Relaxed structures from a DFT study of interstitial Cu at the coherent twin boundary on (111) in ZnTe (F-43m)

They can include metastable forms and reference structures, such as a clean host or a free molecule. Learned potentials proposed many of the starting structures, and made any amorphous part.

A guest at one site (CuTe120Zn120, charge +1), relaxed in r2SCAN:
241
Lattice="12.9704 -7.4884 0 0 14.9769 0 0 0 35.3345" pbc="T T T"
Te 10.799 -3.75 2.622
Te 4.314 -0.011 2.616
Te 8.638 -0.004 2.621
Te 12.956 -0.002 2.616
Te 2.152 3.739 2.62
Te 6.477 3.74 2.623
Te 10.801 3.741 2.622
Te 4.315 7.484 2.623
Te 8.636 7.483 2.625
Te 12.961 7.483 2.622
Te 2.154 11.228 2.621
Te 6.478 11.228 2.622
Zn 12.96 -4.998 3.492
Zn 6.478 -1.253 3.493
Zn 10.799 -1.254 3.494
Zn 4.315 2.484 3.476
Zn 8.641 2.491 3.492
Zn 12.963 2.493 3.493
Zn 2.147 6.239 3.476
Zn 6.476 6.235 3.497
Zn 10.799 6.236 3.497
Zn 4.316 9.982 3.492
Zn 8.638 9.979 3.497
Zn 2.151 13.723 3.494
Te 12.958 -4.999 6.149
Te 6.476 -1.253 6.149
Te 10.794 -1.253 6.15
Te 4.312 2.462 6.138
Te 8.643 2.493 6.148
Te 12.962 2.491 6.149
Te 2.126 6.248 6.138
Te 4.318 9.984 6.148
Te 2.15 13.719 6.15
Te 6.476 6.235 6.163
Te 10.798 6.237 6.152
Te 8.638 9.977 6.152
Zn 4.283 4.969 6.885
Zn 8.635 -2.504 7.031
Zn 12.947 -2.508 7.026
Zn 2.14 1.234 7.026
Zn 6.491 1.241 7.026
Zn 10.803 1.242 7.031
Zn 8.645 4.982 7.036
Zn 12.957 4.986 7.031
Zn 2.158 8.745 7.026
Zn 6.475 8.74 7.036
Zn 10.799 8.731 7.037
Zn 4.315 12.479 7.031
Te 10.812 -6.238 9.702
Te 8.642 -2.497 9.695
Te 12.961 -2.497 9.696
Te 2.156 1.241 9.696
Te 6.507 1.245 9.695
Te 10.807 1.248 9.695
Te 4.367 5.018 9.651
Te 8.66 4.994 9.7
Te 12.967 4.988 9.695
Te 6.493 8.748 9.7
Te 2.17 8.757 9.696
Te 4.323 12.48 9.695
Zn 4.345 2.435 10.549
Zn 2.119 6.29 10.549
Zn 8.656 -4.986 10.592
Zn 12.968 -4.994 10.591
Zn 6.48 -1.256 10.584
Zn 10.795 -1.242 10.575
Zn 8.661 2.507 10.598
Zn 12.961 2.496 10.584
Zn 10.818 6.246 10.592
Zn 6.536 6.27 10.602
Zn 4.339 9.991 10.598
Zn 2.16 13.714 10.575
Cu 3.312 4.409 11.937
Te 12.963 -4.996 13.24
Te 10.767 -1.27 13.223
Te 6.481 -1.248 13.232
Te 8.659 2.496 13.24
Te 12.968 2.493 13.232
Te 6.491 6.244 13.242
Te 10.804 6.24 13.237
Te 4.329 9.996 13.24
Te 8.644 9.981 13.237
Te 2.121 13.704 13.223
Te 4.366 2.455 13.277
Te 2.147 6.298 13.277
Zn 10.797 -3.757 14.143
Zn 6.493 -3.743 14.137
Zn 8.63 0.007 14.141
Zn 10.813 3.751 14.137
Zn 8.658 7.495 14.14
Zn 12.953 7.485 14.143
Zn 2.159 11.215 14.141
Zn 4.282 -0.144 14.161
Zn 12.825 0.037 14.161
Zn 2.123 3.722 14.186
Zn 6.534 3.764 14.153
Zn 4.365 7.521 14.153
Te 6.487 -3.741 16.774
Te 10.807 -3.747 16.777
Te 4.323 0.003 16.78
Te 8.65 -0.002 16.775
Te 2.17 3.749 16.792
Te 6.494 3.747 16.783
Te 10.812 3.745 16.774
Te 0.002 7.487 16.78
Te 4.33 7.495 16.783
Te 8.648 7.489 16.777
Te 12.967 7.488 16.777
Te 2.162 11.237 16.775
Zn 8.646 -2.496 17.669
Zn 12.96 -2.5 17.668
Zn 2.153 1.242 17.668
Zn 6.495 1.248 17.666
Zn 10.806 1.253 17.67
Zn 4.34 5.002 17.672
Zn 8.657 4.997 17.672
Zn 2.167 8.746 17.666
Zn 6.494 8.744 17.672
Zn 10.806 8.736 17.671
Zn -0.001 12.481 17.669
Zn 4.326 12.477 17.67
Te 4.322 -2.496 20.305
Te 8.646 -2.497 20.305
Te 2.161 1.248 20.304
Te 6.483 1.247 20.302
Te 10.808 1.247 20.305
Te -0.001 4.992 20.304
Te 4.324 4.993 20.306
Te 8.648 4.992 20.307
Te 2.159 8.736 20.302
Te 6.485 8.738 20.307
Te 10.807 8.736 20.307
Te -0.001 12.481 20.305
Zn 8.646 -4.992 21.194
Zn 12.968 -4.994 21.192
Zn 6.485 -1.249 21.192
Zn 10.807 -1.249 21.192
Zn 4.323 2.495 21.191
Zn 8.645 2.495 21.191
Zn 12.969 2.497 21.192
Zn 2.161 6.241 21.191
Zn 6.487 6.241 21.193
Zn 10.808 6.24 21.194
Zn 4.322 9.984 21.191
Zn 2.16 13.728 21.192
Te 12.968 -4.994 23.831
Te 6.482 -1.249 23.83
Te 10.806 -1.25 23.83
Te 4.321 2.495 23.83
Te 8.644 2.494 23.83
Te 12.968 2.495 23.83
Te 2.159 6.239 23.83
Te 6.483 6.239 23.831
Te 10.806 6.239 23.832
Te 4.32 9.983 23.83
Te 8.644 9.983 23.832
Te 2.159 13.728 23.83
Zn 10.806 -3.746 24.72
Zn 4.321 -0.001 24.72
Zn 8.644 -0.002 24.719
Zn 12.968 -0.001 24.72
Zn 2.159 3.743 24.719
Zn 6.482 3.743 24.719
Zn 10.805 3.742 24.72
Zn 4.321 7.487 24.719
Zn 8.644 7.487 24.721
Zn 12.968 7.487 24.72
Zn 2.159 11.231 24.719
Zn 6.482 11.231 24.72
Te 10.804 -3.746 27.372
Te 4.319 -0.002 27.372
Te 8.643 -0.002 27.372
Te 12.966 -0.002 27.372
Te 2.157 3.742 27.372
Te 6.481 3.742 27.372
Te 10.804 3.742 27.372
Te 4.319 7.486 27.371
Te 8.643 7.486 27.373
Te 12.966 7.486 27.372
Te 2.157 11.23 27.372
Te 6.481 11.23 27.372
Zn 12.966 -4.995 28.257
Zn 6.481 -1.25 28.256
Zn 10.804 -1.25 28.256
Zn 4.319 2.494 28.256
Zn 8.642 2.494 28.256
Zn 12.966 2.494 28.256
Zn 2.157 6.238 28.256
Zn 6.481 6.238 28.257
Zn 10.804 6.238 28.257
Zn 4.319 9.982 28.256
Zn 8.642 9.982 28.257
Zn 2.158 13.726 28.256
Te 12.964 -4.996 30.901
Te 6.479 -1.251 30.901
Te 10.802 -1.251 30.901
Te 4.317 2.493 30.901
Te 8.64 2.493 30.901
Te 12.965 2.493 30.901
Te 2.156 6.237 30.901
Te 6.479 6.237 30.901
Te 10.803 6.237 30.902
Te 4.318 9.981 30.901
Te 8.641 9.981 30.902
Te 2.156 13.725 30.901
Zn 8.641 -2.499 31.778
Zn 12.964 -2.5 31.777
Zn 2.155 1.245 31.777
Zn 6.479 1.245 31.778
Zn 10.802 1.245 31.777
Zn 4.317 4.989 31.778
Zn 8.641 4.989 31.778
Zn 12.964 4.989 31.778
Zn 2.156 8.733 31.778
Zn 6.479 8.733 31.778
Zn 10.802 8.733 31.779
Zn 4.318 12.477 31.777
Te 8.64 -2.5 34.428
Te 12.962 -2.501 34.427
Te 2.153 1.244 34.427
Te 6.478 1.244 34.428
Te 10.8 1.245 34.426
Te 4.316 4.988 34.428
Te 8.639 4.988 34.429
Te 12.963 4.988 34.428
Te 2.155 8.732 34.428
Te 6.478 8.732 34.429
Te 10.8 8.732 34.43
Te 4.316 12.475 34.426
Zn 10.801 -3.749 35.303
Zn 4.316 -0.006 35.297
Zn 8.639 -0.004 35.302
Zn 12.961 -0.003 35.297
Zn 2.154 3.74 35.3
Zn 6.478 3.741 35.302
Zn 10.802 3.741 35.303
Zn 4.317 7.484 35.302
Zn 8.638 7.483 35.305
Zn 12.962 7.484 35.303
Zn 2.154 11.228 35.302
Zn 6.478 11.229 35.303

A guest at one site (CuTe120Zn120, charge +1), relaxed in r2SCAN:
241
Lattice="12.9704 -7.4884 0 0 14.9769 0 0 0 35.3345" pbc="T T T"
Te 6.487 -3.745 2.619
Te 10.803 -3.737 2.612
Te 0 0 2.61
Te 4.332 0.002 2.612
Te 8.647 0 2.629
Te 6.484 3.743 2.619
Te 10.806 3.736 2.612
Te 2.168 3.751 2.612
Te 0 7.49 2.619
Te 4.324 7.489 2.629
Te 8.638 7.49 2.612
Te 2.165 11.224 2.612
Zn 2.17 -1.253 3.442
Zn 0 2.506 3.443
Zn 10.801 6.236 3.442
Zn 8.649 -4.993 3.487
Zn 6.487 -1.254 3.497
Zn 10.813 -1.244 3.497
Zn 4.322 2.495 3.487
Zn 8.641 2.498 3.497
Zn 2.158 6.245 3.497
Zn 6.484 6.234 3.497
Zn 0 9.987 3.487
Zn 4.33 9.986 3.497
Te 8.632 -4.983 6.145
Te 2.218 -1.281 6.125
Te 4.339 2.505 6.145
Te 0 2.561 6.125
Te 10.753 6.208 6.125
Te 0 9.967 6.145
Te 6.489 -1.244 6.156
Te 10.804 -1.246 6.156
Te 8.648 2.491 6.156
Te 2.167 6.242 6.156
Te 6.481 6.244 6.156
Te 4.323 9.98 6.156
Cu 0 0 6.519
Zn 10.747 -6.204 7.077
Zn 4.428 -2.556 7.141
Zn 8.649 -2.492 7.067
Zn 6.488 1.245 7.067
Zn 10.804 1.248 7.067
Zn 2.224 1.284 7.077
Zn 8.544 4.933 7.141
Zn 4.322 4.997 7.067
Zn 0 5.113 7.141
Zn 2.167 8.736 7.067
Zn 6.483 8.733 7.067
Zn 0 12.409 7.077
Te 10.804 -6.237 9.715
Te 8.648 -2.496 9.714
Te 6.485 1.247 9.714
Te 10.808 1.249 9.714
Te 2.167 1.251 9.715
Te 4.323 4.993 9.714
Te 2.163 8.737 9.714
Te 6.485 8.736 9.714
Te 0 12.475 9.715
Te 4.328 -2.499 9.754
Te 0 4.998 9.754
Te 8.642 4.99 9.754
Zn 8.636 -4.986 10.618
Zn 2.156 -1.244 10.614
Zn 6.498 -1.241 10.624
Zn 10.796 -1.24 10.624
Zn 0 2.489 10.614
Zn 4.334 2.503 10.618
Zn 8.646 2.481 10.624
Zn 2.174 6.249 10.624
Zn 6.472 6.247 10.624
Zn 10.815 6.244 10.614
Zn 0 9.972 10.618
Zn 4.324 9.97 10.624
Te 8.648 -4.992 13.249
Te 2.161 -1.247 13.246
Te 0 2.495 13.246
Te 4.323 2.496 13.249
Te 10.81 6.241 13.246
Te 0 9.986 13.249
Te 6.488 -1.247 13.255
Te 10.807 -1.245 13.255
Te 8.646 2.494 13.255
Te 2.164 6.243 13.256
Te 6.482 6.241 13.255
Te 4.325 9.982 13.255
Zn 6.486 -3.744 14.14
Zn 10.808 -3.743 14.137
Zn 0 0 14.14
Zn 4.324 0 14.137
Zn 8.647 0 14.149
Zn 2.162 3.745 14.137
Zn 6.484 3.744 14.14
Zn 10.808 3.744 14.137
Zn 0 7.49 14.14
Zn 4.324 7.489 14.149
Zn 8.646 7.489 14.137
Zn 2.162 11.232 14.137
Te 6.486 -3.744 16.777
Te 10.809 -3.744 16.775
Te 0 0 16.776
Te 4.323 0 16.775
Te 8.647 0 16.783
Te 2.161 3.744 16.775
Te 6.484 3.744 16.777
Te 10.809 3.745 16.775
Te 0 7.49 16.777
Te 4.324 7.489 16.783
Te 8.648 7.488 16.775
Te 2.162 11.234 16.775
Zn 10.809 -6.24 17.661
Zn 4.324 -2.496 17.661
Zn 8.648 -2.497 17.663
Zn 2.162 1.248 17.661
Zn 6.484 1.248 17.663
Zn 10.809 1.25 17.663
Zn 0 4.993 17.661
Zn 4.323 4.991 17.663
Zn 8.647 4.992 17.661
Zn 2.161 8.738 17.663
Zn 6.487 8.737 17.663
Zn 0 12.481 17.661
Te 10.809 -6.24 20.301
Te 4.324 -2.496 20.301
Te 8.648 -2.497 20.303
Te 2.162 1.248 20.301
Te 6.484 1.248 20.303
Te 10.809 1.249 20.303
Te 0 4.993 20.301
Te 4.323 4.992 20.303
Te 8.647 4.993 20.301
Te 2.162 8.738 20.303
Te 6.486 8.737 20.303
Te 0 12.481 20.301
Zn 8.648 -4.992 21.185
Zn 2.162 -1.248 21.183
Zn 6.485 -1.248 21.183
Zn 10.809 -1.248 21.183
Zn 0 2.497 21.183
Zn 4.323 2.496 21.185
Zn 8.647 2.497 21.183
Zn 2.161 6.241 21.183
Zn 6.485 6.24 21.183
Zn 10.809 6.241 21.183
Zn 0 9.986 21.185
Zn 4.324 9.985 21.183
Te 8.647 -4.992 23.828
Te 2.162 -1.248 23.827
Te 6.485 -1.248 23.827
Te 10.809 -1.248 23.827
Te 0 2.496 23.827
Te 4.323 2.496 23.828
Te 8.647 2.497 23.827
Te 2.162 6.241 23.827
Te 6.485 6.24 23.827
Te 10.809 6.241 23.827
Te 0 9.985 23.828
Te 4.324 9.985 23.827
Zn 6.485 -3.744 24.711
Zn 10.809 -3.744 24.711
Zn 0 0 24.71
Zn 4.323 0 24.711
Zn 8.647 0 24.71
Zn 2.162 3.744 24.711
Zn 6.485 3.744 24.711
Zn 10.809 3.745 24.711
Zn 0 7.489 24.711
Zn 4.323 7.489 24.71
Zn 8.647 7.488 24.711
Zn 2.162 11.233 24.711
Te 6.485 -3.744 27.368
Te 10.809 -3.744 27.368
Te 0 0 27.368
Te 4.324 0 27.368
Te 8.647 0 27.368
Te 2.162 3.744 27.368
Te 6.486 3.745 27.368
Te 10.809 3.744 27.368
Te 0 7.489 27.368
Te 4.324 7.489 27.368
Te 8.647 7.489 27.368
Te 2.162 11.233 27.368
Zn 8.647 -4.992 28.248
Zn 2.162 -1.248 28.247
Zn 6.486 -1.248 28.247
Zn 10.809 -1.248 28.247
Zn 0 2.496 28.247
Zn 4.324 2.497 28.248
Zn 8.647 2.496 28.247
Zn 2.162 6.241 28.247
Zn 6.485 6.241 28.247
Zn 10.809 6.241 28.247
Zn 0 9.985 28.248
Zn 4.324 9.985 28.247
Te 8.646 -4.992 30.898
Te 2.162 -1.248 30.897
Te 6.485 -1.247 30.896
Te 10.808 -1.249 30.896
Te 0 2.496 30.897
Te 4.325 2.497 30.898
Te 8.648 2.496 30.896
Te 2.162 6.24 30.896
Te 6.486 6.241 30.896
Te 10.809 6.24 30.897
Te 0 9.983 30.898
Te 4.323 9.985 30.896
Zn 10.808 -6.24 31.766
Zn 4.324 -2.496 31.767
Zn 8.646 -2.495 31.769
Zn 2.163 1.248 31.766
Zn 6.487 1.248 31.769
Zn 10.808 1.247 31.769
Zn 0 4.993 31.767
Zn 4.325 4.994 31.769
Zn 8.647 4.992 31.767
Zn 2.163 8.735 31.769
Zn 6.484 8.737 31.769
Zn 0 12.48 31.766
Te 10.807 -6.239 34.422
Te 4.324 -2.497 34.423
Te 8.645 -2.494 34.424
Te 2.164 1.249 34.422
Te 6.489 1.249 34.424
Te 10.808 1.245 34.424
Te 0 4.993 34.423
Te 4.326 4.995 34.425
Te 8.646 4.992 34.423
Te 2.163 8.733 34.424
Te 6.482 8.737 34.424
Te 0 12.478 34.422
Zn 6.486 -3.744 35.295
Zn 10.807 -3.741 35.288
Zn 0 0 35.277
Zn 4.327 0 35.288
Zn 8.647 0 35.303
Zn 2.164 3.747 35.288
Zn 6.485 3.744 35.295
Zn 10.807 3.741 35.288
Zn 0 7.489 35.295
Zn 4.324 7.489 35.303
Zn 8.644 7.488 35.288
Zn 2.164 11.229 35.288

A guest at one site (CuTe120Zn120, charge +1), relaxed in r2SCAN:
241
Lattice="12.9704 -7.4884 0 0 14.9769 0 0 0 35.3345" pbc="T T T"
Te 6.487 -3.745 2.622
Te 10.795 -3.724 2.623
Te 4.328 -0.005 2.624
Te 8.649 0.003 2.622
Te 12.967 0.016 2.625
Te 10.807 3.743 2.622
Te 2.162 3.795 2.577
Te 6.499 3.764 2.623
Te 4.327 7.504 2.625
Te 8.645 7.491 2.622
Te 12.966 7.483 2.624
Te 2.162 11.241 2.628
Zn 12.908 -5 3.472
Zn 6.499 -1.253 3.499
Zn 2.162 -1.247 3.512
Zn 10.812 -1.227 3.519
Zn 4.387 2.488 3.471
Zn 8.652 2.492 3.507
Zn 10.796 6.235 3.499
Zn 2.162 6.301 3.524
Zn 6.482 6.261 3.519
Zn 0 9.999 3.514
Zn 4.324 9.999 3.514
Zn 8.642 9.98 3.507
Cu 2.162 2.591 4.872
Te 6.487 -1.292 6.148
Te 10.807 6.196 6.148
Te 8.648 -4.991 6.156
Te 12.911 -4.972 6.202
Te 10.802 -1.233 6.163
Te 4.383 2.516 6.202
Te 8.646 2.497 6.156
Te 2.162 6.249 6.165
Te 6.492 6.255 6.163
Te 0.002 9.985 6.161
Te 4.322 9.985 6.161
Te 2.162 13.725 6.163
Zn 8.662 -2.503 7.073
Zn 12.962 -2.439 7.084
Zn 6.592 1.143 7.092
Zn 2.162 1.208 7.114
Zn 10.813 1.26 7.066
Zn 4.332 5.049 7.084
Zn 8.632 4.985 7.073
Zn 10.703 8.631 7.092
Zn 6.482 8.748 7.066
Zn 2.162 8.751 7.068
Zn 0.006 12.468 7.073
Zn 4.318 12.468 7.073
Te 10.808 -6.239 9.719
Te 4.323 -2.492 9.715
Te 8.649 -2.492 9.716
Te 6.486 1.249 9.719
Te 2.162 1.257 9.729
Te 10.809 1.256 9.713
Te -0.001 5.008 9.722
Te 4.324 5.008 9.722
Te 8.645 4.997 9.716
Te 2.162 8.744 9.714
Te 6.484 8.744 9.713
Te 0 12.485 9.715
Zn 8.641 -4.986 10.611
Zn 12.966 -4.975 10.608
Zn 6.485 -1.251 10.614
Zn 10.803 -1.236 10.615
Zn 4.328 2.513 10.608
Zn 8.653 2.503 10.611
Zn 10.809 6.237 10.614
Zn 2.162 6.255 10.618
Zn 6.491 6.253 10.615
Zn 0 9.988 10.611
Zn 4.323 9.988 10.611
Zn 2.162 13.723 10.613
Te 8.648 -4.989 13.246
Te 12.969 -4.989 13.242
Te 2.162 -1.243 13.246
Te 6.486 -1.246 13.247
Te 10.808 -1.243 13.248
Te 4.325 2.5 13.242
Te 8.646 2.499 13.246
Te 2.162 6.246 13.25
Te 6.486 6.246 13.248
Te 10.808 6.243 13.247
Te 0 9.989 13.246
Te 4.323 9.989 13.246
Zn 6.485 -3.743 14.134
Zn 10.807 -3.739 14.133
Zn -0.001 0.003 14.132
Zn 4.325 0.003 14.132
Zn 8.647 0.004 14.135
Zn 2.162 3.748 14.13
Zn 6.486 3.75 14.133
Zn 10.809 3.746 14.134
Zn -0.001 7.494 14.135
Zn 4.324 7.494 14.135
Zn 8.647 7.492 14.135
Zn 2.162 11.236 14.133
Te 6.486 -3.742 16.773
Te 10.809 -3.742 16.772
Te 0 0.003 16.771
Te 4.324 0.003 16.771
Te 8.647 0.002 16.774
Te 2.162 3.746 16.769
Te 6.485 3.746 16.772
Te 10.808 3.746 16.773
Te 0 7.491 16.774
Te 4.324 7.491 16.774
Te 8.647 7.491 16.774
Te 2.162 11.236 16.772
Zn 10.809 -6.238 17.657
Zn 4.324 -2.494 17.655
Zn 8.647 -2.494 17.656
Zn 2.162 1.25 17.655
Zn 6.485 1.25 17.657
Zn 10.808 1.25 17.657
Zn 0.001 4.994 17.655
Zn 4.323 4.994 17.655
Zn 8.647 4.994 17.656
Zn 2.162 8.74 17.657
Zn 6.485 8.739 17.657
Zn 0 12.483 17.655
Te 10.809 -6.239 20.299
Te 4.324 -2.495 20.298
Te 8.647 -2.495 20.299
Te 2.162 1.249 20.298
Te 6.485 1.249 20.299
Te 10.808 1.249 20.299
Te 0 4.993 20.298
Te 4.323 4.993 20.298
Te 8.647 4.993 20.299
Te 2.162 8.738 20.299
Te 6.485 8.737 20.3
Te 0 12.482 20.298
Zn 8.647 -4.992 21.179
Zn 2.162 -1.247 21.179
Zn 6.485 -1.247 21.179
Zn 10.809 -1.248 21.179
Zn 0 2.497 21.179
Zn 4.323 2.497 21.179
Zn 8.647 2.497 21.179
Zn 2.162 6.241 21.179
Zn 6.485 6.241 21.179
Zn 10.808 6.241 21.179
Zn 0 9.986 21.179
Zn 4.324 9.986 21.179
Te 8.647 -4.993 23.825
Te 2.162 -1.249 23.825
Te 6.485 -1.249 23.825
Te 10.809 -1.249 23.825
Te 0 2.496 23.825
Te 4.323 2.496 23.825
Te 8.647 2.495 23.825
Te 2.162 6.24 23.825
Te 6.485 6.239 23.825
Te 10.808 6.24 23.825
Te -0.001 9.984 23.825
Te 4.324 9.984 23.825
Zn 6.485 -3.745 24.707
Zn 10.809 -3.745 24.707
Zn 0 -0.001 24.707
Zn 4.324 -0.001 24.707
Zn 8.647 -0.001 24.707
Zn 2.162 3.744 24.708
Zn 6.485 3.743 24.707
Zn 10.808 3.744 24.707
Zn 0 7.488 24.707
Zn 4.323 7.488 24.707
Zn 8.647 7.487 24.707
Zn 2.162 11.231 24.706
Te 10.809 -3.747 27.367
Te 4.324 -0.002 27.367
Te 8.647 -0.002 27.367
Te 2.162 3.742 27.368
Te 6.486 3.742 27.367
Te 10.809 3.742 27.367
Te 0 7.486 27.368
Te 4.324 7.486 27.367
Te 8.647 7.486 27.368
Te 2.162 11.228 27.365
Te 6.485 11.231 27.367
Te 0 14.975 27.367
Zn 6.486 -1.25 28.246
Zn 10.809 -1.251 28.245
Zn 0 2.494 28.245
Zn 4.324 2.494 28.245
Zn 8.648 2.494 28.246
Zn 2.162 6.239 28.246
Zn 6.485 6.238 28.245
Zn 10.809 6.238 28.246
Zn 0 9.983 28.245
Zn 4.324 9.983 28.245
Zn 8.647 9.982 28.246
Zn 2.162 13.724 28.24
Te 6.486 -1.252 30.898
Te 10.808 -1.252 30.897
Te -0.001 2.493 30.898
Te 4.324 2.493 30.898
Te 8.648 2.493 30.898
Te 2.162 6.239 30.899
Te 6.486 6.237 30.897
Te 10.808 6.237 30.898
Te 0 9.981 30.897
Te 4.324 9.981 30.897
Te 8.646 9.981 30.898
Te 2.162 13.718 30.892
Zn 8.647 -2.501 31.77
Zn 2.162 1.236 31.75
Zn 6.487 1.244 31.768
Zn 10.81 1.244 31.77
Zn -0.001 4.991 31.764
Zn 4.325 4.991 31.764
Zn 8.647 4.988 31.77
Zn 12.969 4.988 31.77
Zn 2.162 8.736 31.769
Zn 6.485 8.733 31.77
Zn 10.807 8.733 31.768
Zn 4.326 12.477 31.77
Te 8.646 -2.501 34.427
Te 12.964 -2.494 34.428
Te 2.162 1.203 34.412
Te 6.49 1.243 34.426
Te 10.81 1.241 34.425
Te 4.33 4.994 34.428
Te 8.648 4.988 34.427
Te 12.967 4.984 34.427
Te 2.162 8.74 34.426
Te 6.484 8.73 34.425
Te 10.804 8.732 34.426
Te 4.327 12.472 34.427
Zn 2.162 3.704 35.158
Zn 10.804 -3.753 35.298
Zn 4.341 -0.013 35.299
Zn 8.652 -0.006 35.302
Zn 6.491 3.735 35.298
Zn 10.807 3.735 35.302
Zn 0.006 7.497 35.306
Zn 4.318 7.497 35.306
Zn 8.642 7.482 35.302
Zn 12.953 7.475 35.299
Zn 2.162 11.235 35.308
Zn 6.487 11.224 35.302
